Relaxed structures: V6RuPd

One point defect at a time was put into V6RuPd: Ru vacancy; V-on-Ru antisite; Pd vacancy. The perfect cell has 32 atoms. Its lattice was held, and the atoms relaxed.

V6RuPd (Pm-3), relaxed in r2SCAN+D3(BJ):
{"group": "Pm-3", "cell": {"a": 4.734}, "sites": [["Pd", "1b", 0.5, 0.5, 0.5], ["Ru", "1a", 0, 0, 0], ["V", "6f", 0, 0.5, 0.2471]]}

A neutral Ru vacancy in V6RuPd (Pm-3), 32-atom cell, relaxed in r2SCAN:
{"group": "Im-3", "cell": {"a": 9.52}, "sites": [["Pd", "8c", 0.25, 0.25, 0.25], ["Ru", "6b", 0, 0, 0.5], ["V", "24g", 0, 0.1226, 0.2503], ["V", "24g", 0, 0.3764, 0.2512]]}

A neutral Ru vacancy in V6RuPd (Pm-3), 32-atom cell, relaxed in PBEsol:
{"group": "Im-3", "cell": {"a": 9.462}, "sites": [["Pd", "8c", 0.25, 0.25, 0.25], ["Ru", "6b", 0, 0, 0.5], ["V", "24g", 0, 0.1225, 0.25], ["V", "24g", 0, 0.3764, 0.2512]]}

A neutral Ru vacancy in V6RuPd (Pm-3), 32-atom cell, relaxed in r2SCAN+D3(BJ):
{"group": "Im-3", "cell": {"a": 9.467}, "sites": [["Pd", "8c", 0.25, 0.25, 0.25], ["Ru", "6b", 0, 0, 0.5], ["V", "24g", 0, 0.1225, 0.2492], ["V", "24g", 0, 0.3764, 0.2511]]}

A neutral V-on-Ru antisite in V6RuPd (Pm-3), 32-atom cell, relaxed in r2SCAN:
{"group": "Im-3", "cell": {"a": 9.52}, "sites": [["Pd", "8c", 0.25, 0.25, 0.25], ["Ru", "6b", 0, 0, 0.5], ["V", "2a", 0, 0, 0], ["V", "24g", 0, 0.1243, 0.2475], ["V", "24g", 0, 0.3781, 0.2501]]}

A neutral V-on-Ru antisite in V6RuPd (Pm-3), 32-atom cell, relaxed in PBEsol:
{"group": "Im-3", "cell": {"a": 9.462}, "sites": [["Pd", "8c", 0.25, 0.25, 0.25], ["Ru", "6b", 0, 0, 0.5], ["V", "2a", 0, 0, 0], ["V", "24g", 0, 0.124, 0.2478], ["V", "24g", 0, 0.3778, 0.2502]]}

A neutral V-on-Ru antisite in V6RuPd (Pm-3), 32-atom cell, relaxed in r2SCAN+D3(BJ):
{"group": "Im-3", "cell": {"a": 9.467}, "sites": [["Pd", "8c", 0.25, 0.25, 0.25], ["Ru", "6b", 0, 0, 0.5], ["V", "2a", 0, 0, 0], ["V", "24g", 0, 0.1243, 0.2476], ["V", "24g", 0, 0.378, 0.2501]]}

A neutral Pd vacancy in V6RuPd (Pm-3), 32-atom cell, relaxed in r2SCAN:
{"group": "Im-3", "cell": {"a": 9.52}, "sites": [["Pd", "6b", 0, 0, 0.5], ["Ru", "8c", 0.25, 0.25, 0.25], ["V", "24g", 0, 0.2473, 0.1261], ["V", "24g", 0, 0.2508, 0.3738]]}

A neutral Pd vacancy in V6RuPd (Pm-3), 32-atom cell, relaxed in PBEsol:
{"group": "Im-3", "cell": {"a": 9.462}, "sites": [["Pd", "6b", 0, 0, 0.5], ["Ru", "8c", 0.25, 0.25, 0.25], ["V", "24g", 0, 0.2469, 0.126], ["V", "24g", 0, 0.2508, 0.3734]]}

A neutral Pd vacancy in V6RuPd (Pm-3), 32-atom cell, relaxed in r2SCAN+D3(BJ):
{"group": "Im-3", "cell": {"a": 9.467}, "sites": [["Pd", "6b", 0, 0, 0.5], ["Ru", "8c", 0.25, 0.25, 0.25], ["V", "24g", 0, 0.2466, 0.1258], ["V", "24g", 0, 0.2508, 0.3738]]}
